Relaxed structures from a DFT study of the gas-phase ligand exchange WO2Cl2 + Al(CH3)3 → WO2(CH3)Cl + Al(CH3)2Cl

They can include metastable forms and fragments. Learned potentials proposed many of the starting structures.

A free molecule (1 C, 1 Cl, 3 H, 2 O and 1 W atoms, singlet), relaxed in ωB97X-D3(BJ):
8
pbc="F F F"
W 0.921 -0.061 -0.332
C -1.08 0.069 0.282
H -1.763 0.092 -0.581
H -1.325 -0.808 0.905
H -1.218 0.992 0.869
Cl 2.301 -0.1 1.466
O 1.16 1.282 -1.336
O 1.002 -1.466 -1.273

The products' complex (1 Al, 3 C, 2 Cl, 9 H, 2 O and 1 W atoms, singlet), relaxed in ωB97X-D3(BJ):
18
pbc="F F F"
W -0.328 1.389 1.216
Cl -1.445 -0.87 1.396
Cl -0.062 1.026 3.476
O -0.024 0.739 -0.42
O -1.431 2.641 1.056
Al -0.473 -1.014 -0.733
C 1.08 -2.169 -0.549
H 0.787 -3.225 -0.42
H 1.698 -1.895 0.323
H 1.73 -2.121 -1.44
C 1.5 2.433 1.269
H 2.315 1.702 1.399
H 1.526 3.159 2.092
H 1.628 2.95 0.306
C -1.903 -1.161 -2.037
H -2.681 -0.397 -1.878
H -2.392 -2.148 -1.988
H -1.525 -1.038 -3.067

The reactants' complex (1 Al, 3 C, 2 Cl, 9 H, 2 O and 1 W atoms, singlet), relaxed in ωB97X-D3(BJ):
18
pbc="F F F"
W -0.124 1.133 -1.955
Cl -2.392 1.251 -1.975
Cl 1.283 -0.248 -3.082
O 0.147 2.502 -2.902
O 0.532 1.594 -0.404
Al 0.226 0.05 0.682
C -1.119 0.541 2.004
H -0.713 1.228 2.766
H -1.986 1.042 1.538
H -1.505 -0.342 2.542
C 1.969 -0.726 1.079
H 2.585 -0.836 0.17
H 1.876 -1.729 1.531
H 2.541 -0.107 1.791
C -0.684 -1.05 -0.854
H -1.603 -1.252 -0.276
H -1.033 -1.142 -1.898
H 0.002 -1.909 -0.756
